Relaxed surfaces of Mn2Rh3Bi (P-3m1)

Miller indices refer to the conventional cell with roughly a = 4.5 Å, c = 10.9 Å. A slab's termination, or an adsorbate's site, needn't be the most stable one. Unless it was free, the lattice is the bulk crystal's, which may come from another functional.

A (0001) slab (4 Bi, 8 Mn and 12 Rh atoms, net moment 38.2 μB), relaxed in r2SCAN with the first 10 atoms held:
24
Lattice="4.44 0 0 0 7.6904 0 0 0 25.4816" pbc="T T F"
Mn 0 0 10.838
Mn 2.22 3.845 10.838
Rh 2.22 1.282 11.703
Rh 0 5.127 11.703
Mn 0 2.563 12.537
Mn 2.22 6.409 12.537
Rh 0 0 13.509
Rh 2.22 3.845 13.509
Bi 2.22 1.282 14.446
Bi 0 5.127 14.446
Bi 2.22 6.478 7.232
Rh 0 7.585 8.344
Rh 2.22 3.946 8.368
Mn 2.22 1.308 9.095
Mn 0 5.087 9.125
Rh 0 2.55 9.954
Rh 2.22 6.413 9.99
Rh 0 2.546 15.41
Rh 2.22 6.429 15.463
Mn 2.22 3.885 16.408
Mn 0 7.629 16.5
Rh 2.22 1.375 17.076
Rh 0 4.99 17.077
Bi 0 2.473 18.263

A (0001) slab (2 Bi, 4 Mn and 6 Rh atoms, net moment 19.3 μB), relaxed in r2SCAN with the first 4 atoms held:
12
Lattice="4.44 0 0 -2.22 3.8452 0 0 0 24.5438" pbc="T T F"
Rh 2.22 1.282 10.766
Mn 0 2.563 11.599
Rh 0 0 12.571
Bi 2.22 1.282 13.509
Rh 0 0 7.515
Mn 2.22 1.282 8.216
Rh 0 2.563 9.045
Mn 0 0 9.924
Rh 0 2.563 14.498
Mn 0 0 15.509
Rh 2.22 1.282 16.181
Bi 0 2.563 17.328

A (10-13) slab (16 Bi, 32 Mn and 48 Rh atoms, net moment 155.1 μB), relaxed in r2SCAN:
96
Lattice="4.44 0 0 0 31.9089 0 0 0 25.0853" pbc="T T F"
Mn 0 31.817 7.494
Rh 0 14.205 7.776
Rh 2.22 30.3 7.771
Bi 2.22 9.732 7.869
Mn 2.22 12.821 7.923
Bi 0 25.709 7.88
Mn 0 28.827 7.876
Rh 0 11.306 8.187
Rh 2.22 27.273 8.19
Mn 2.22 6.652 8.519
Rh 0 8.298 8.524
Mn 0 22.614 8.538
Rh 2.22 24.25 8.535
Bi 2.22 3.423 8.613
Bi 0 19.431 8.631
Rh 0 5.021 8.947
Rh 2.22 20.998 8.984
Rh 0 1.931 9.28
Mn 2.22 0.313 9.382
Mn 0 16.248 9.365
Rh 2.22 18.01 9.369
Rh 2.22 14.69 9.707
Rh 0 30.653 9.772
Mn 0 13.136 9.997
Mn 2.22 29.108 9.991
Rh 2.22 11.58 10.203
Rh 0 27.571 10.185
Mn 0 10.133 10.445
Mn 2.22 26.107 10.437
Rh 2.22 8.594 10.566
Rh 0 24.558 10.566
Bi 0 6.981 10.797
Bi 2.22 22.949 10.819
Rh 2.22 5.327 10.927
Rh 0 21.297 10.971
Mn 0 3.808 11.205
Mn 2.22 19.779 11.249
Rh 2.22 2.302 11.368
Rh 0 18.258 11.39
Bi 2.22 16.614 11.622
Bi 0 0.678 11.663
Rh 0 15.038 11.843
Rh 2.22 31.005 11.875
Mn 2.22 13.406 12.039
Mn 0 29.356 12.077
Rh 0 11.905 12.321
Rh 2.22 27.871 12.318
Mn 0 26.357 12.533
Mn 2.22 10.386 12.552
Rh 0 8.871 12.767
Rh 2.22 24.838 12.764
Mn 2.22 7.387 13.009
Mn 0 23.337 13.046
Rh 0 5.738 13.21
Rh 2.22 21.705 13.242
Bi 2.22 4.155 13.422
Bi 0 20.128 13.463
Rh 0 2.531 13.717
Rh 2.22 18.485 13.695
Mn 0 16.964 13.836
Mn 2.22 1.026 13.88
Rh 2.22 15.446 14.115
Rh 0 31.416 14.159
Bi 0 13.793 14.267
Bi 2.22 29.761 14.288
Rh 2.22 12.184 14.519
Rh 0 28.149 14.519
Mn 0 10.636 14.649
Mn 2.22 26.61 14.64
Rh 2.22 9.172 14.9
Rh 0 25.163 14.883
Mn 0 7.635 15.094
Mn 2.22 23.607 15.088
Rh 2.22 6.09 15.313
Rh 0 22.052 15.378
Mn 0 4.521 15.703
Rh 0 18.732 15.716
Mn 2.22 20.495 15.72
Rh 2.22 2.903 15.805
Rh 0 15.744 16.101
Rh 2.22 31.722 16.138
Bi 0 1.411 16.472
Mn 2.22 14.129 16.547
Bi 2.22 17.312 16.454
Rh 0 12.492 16.55
Rh 2.22 28.445 16.561
Mn 0 30.091 16.566
Rh 0 9.47 16.895
Rh 2.22 25.437 16.899
Mn 2.22 7.916 17.21
Bi 2.22 11.034 17.206
Mn 0 23.921 17.162
Bi 0 27.011 17.216
Rh 0 6.442 17.314
Rh 2.22 22.538 17.309
Mn 2.22 4.926 17.591

A (10-14) slab (10 Bi, 20 Mn and 30 Rh atoms, net moment 96.7 μB), relaxed in r2SCAN:
60
Lattice="4.44 0 0 0 18.922 0 0 0 23.6432" pbc="T T F"
Bi 2.22 3.242 6.955
Bi 2.22 9.601 7.096
Mn 2.22 6.443 7.283
Mn 2.22 18.893 7.296
Rh 0 1.736 7.513
Rh 0 4.778 7.495
Rh 0 8.075 7.526
Mn 2.22 12.686 7.519
Mn 2.22 15.735 7.473
Rh 0 17.275 7.549
Rh 0 11.121 7.607
Rh 0 14.187 7.6
Rh 2.22 1.695 9.541
Rh 2.22 4.797 9.495
Bi 0 0.048 9.557
Mn 0 3.266 9.565
Bi 0 6.457 9.591
Rh 2.22 8.071 9.596
Rh 2.22 11.091 9.643
Mn 0 15.703 9.578
Rh 2.22 17.339 9.618
Mn 0 9.621 9.686
Mn 0 12.635 9.655
Rh 2.22 14.18 9.653
Mn 2.22 0.084 11.822
Rh 0 1.664 11.788
Bi 2.22 3.314 11.796
Rh 0 4.903 11.818
Rh 0 8.021 11.825
Mn 2.22 9.545 11.822
Rh 0 11.07 11.818
Mn 2.22 12.563 11.775
Rh 0 14.188 11.826
Bi 2.22 15.776 11.848
Mn 2.22 6.528 11.868
Rh 0 17.427 11.855
Rh 2.22 1.752 14.025
Rh 2.22 4.91 13.99
Mn 0 6.456 13.988
Rh 2.22 8 14.001
Mn 0 9.47 13.957
Rh 2.22 11.019 14.047
Bi 0 0.121 14.086
Mn 0 3.388 14.065
Bi 0 12.633 14.053
Rh 2.22 14.294 14.148
Mn 0 15.825 14.079
Rh 2.22 17.395 14.102
Rh 0 4.903 16.044
Rh 0 7.97 16.036
Rh 0 1.815 16.095
Mn 2.22 6.405 16.124
Rh 0 11.015 16.117
Rh 0 14.312 16.148
Rh 0 17.355 16.13
Mn 2.22 3.356 16.17
Mn 2.22 0.198 16.347
Mn 2.22 12.648 16.36
Bi 2.22 9.49 16.547
Bi 2.22 15.849 16.689

A (11-20) slab (10 Bi, 20 Mn and 30 Rh atoms, net moment 96.2 μB), relaxed in r2SCAN:
60
Lattice="7.6904 0 0 0 11.0216 0 0 0 23.3401" pbc="T T F"
Bi 5.124 3.601 6.861
Bi 2.567 7.42 6.861
Mn 0 5.511 7.188
Mn 0 0 7.324
Mn 2.545 1.742 7.279
Mn 5.146 9.28 7.279
Rh 7.639 2.645 7.419
Rh 2.626 4.683 7.399
Rh 5.065 6.339 7.399
Rh 0.051 8.377 7.419
Rh 5.148 0.889 7.459
Rh 2.542 10.133 7.459
Rh 3.891 2.723 9.415
Bi 1.293 3.639 9.437
Rh 6.379 4.581 9.429
Rh 1.311 6.441 9.429
Bi 6.398 7.383 9.437
Rh 3.799 8.298 9.415
Mn 3.845 0 9.485
Rh 1.3 0.881 9.51
Mn 6.412 1.727 9.494
Mn 3.845 5.511 9.461
Mn 1.278 9.295 9.494
Rh 6.39 10.141 9.51
Mn 0 0 11.67
Rh 5.127 0.872 11.67
Mn 2.595 1.73 11.67
Rh 0.025 2.701 11.67
Bi 5.131 3.608 11.67
Rh 2.559 4.613 11.67
Mn 0 5.511 11.67
Rh 5.131 6.409 11.67
Bi 2.559 7.414 11.67
Rh 7.665 8.321 11.67
Mn 5.095 9.292 11.67
Rh 2.563 10.15 11.67
Rh 1.3 0.881 13.83
Mn 6.412 1.727 13.847
Mn 1.278 9.295 13.847
Rh 6.39 10.141 13.83
Mn 3.845 0 13.855
Rh 3.891 2.723 13.925
Bi 1.293 3.639 13.903
Rh 6.379 4.581 13.911
Mn 3.845 5.511 13.879
Rh 1.311 6.441 13.911
Bi 6.398 7.383 13.903
Rh 3.799 8.298 13.925
Rh 5.148 0.889 15.881
Rh 7.639 2.645 15.921
Rh 2.626 4.683 15.941
Rh 5.065 6.339 15.941
Rh 0.051 8.377 15.921
Rh 2.542 10.133 15.881
Mn 0 0 16.016
Mn 2.545 1.742 16.061
Mn 5.146 9.28 16.061
Mn 0 5.511 16.152
Bi 5.124 3.601 16.479
Bi 2.567 7.42 16.479
